Computed properties of Cs2RbTaS2Se2 (P2)

Cs2RbTaS2Se2 was modelled from Rb3TaS2Se2 (Fmm2; itself a constructed crystal) by replacing 66.7% of the Rb by Cs in an ordered pattern, then rearranging the Rb and Cs atoms into a pattern of space group P2.

The geometry is from HSE06 (VASP, 450 eV cutoff) under symmetry constraints. Values from r2SCAN (VASP) and the machine-learned potential PET-OMat-S follow a separate relaxation.

Computing times, on virtual CPUs of a shared Intel Xeon server
Method | k-points | One run
HSE06 (VASP) | 2×2×2 | 8.3 min on 16 CPUs
r2SCAN (VASP) | 3×3×3 | 3 min on 8 CPUs
v2-sregTM (VASP) | 3×3×3 | 5.5 min on 2 CPUs
PET-OMat-S | n/a | under 1 s on 1 CPU
One run is the wall time to compute the 16-atom cell from scratch, at fixed geometry with those k-points, plus any analysis of its bands, orbitals and charges, which differs between methods. Semilocal runs correct the energies, forces and stresses of HSE06 (VASP) for a coarse k-mesh, and a single run's time leaves them out.

The formation energy's elemental references include the S8 molecule. The HSE06 k-mesh is coarse, which can put its gap about 0.05 eV off.

Band gap (eV): HSE06 gives 3.36, r2SCAN gives 2.81
Formation energy (eV/atom): HSE06 gives −1.324, r2SCAN gives −1.427, PET-OMat-S gives −1.225
Volume per atom (Å³): HSE06 gives 38.65, r2SCAN gives 38.12, PET-OMat-S gives 39.47
Harmonic-mean electron mass (m_e): r2SCAN gives 0.989

In HSE06 the gap is direct in this ordered cell; the valence edge is mainly Se p and S p; the conduction edge is mainly Ta d.

At 0 K, PET-OMat-S finds a vibration that is very soft or unstable. In HSE06 another ordering, of space group Cmm2, lies 5 meV/atom lower.

The crystal is monoclinic, P2 (No. 3), with a = 8.475 Å, b = 8.730 Å, c = 8.561 Å, β = 102.5°. Its sites are S 2e (0.172, 0.332, 0.167), 2e (0.329, 0.847, 0.331); Se 2e (0.846, 0.638, 0.152), 2e (0.652, 0.148, 0.343); Rb 1a (0, 0.995, 0), 1c (1/2, 0.383, 0); Cs 1d (1/2, 0.504, 1/2), 1b (0, 0.891, 1/2), 1c (1/2, 0.889, 0), 1b (0, 0.389, 1/2); Ta 1a (0, 0.486, 0), 1d (1/2, 0.000, 1/2).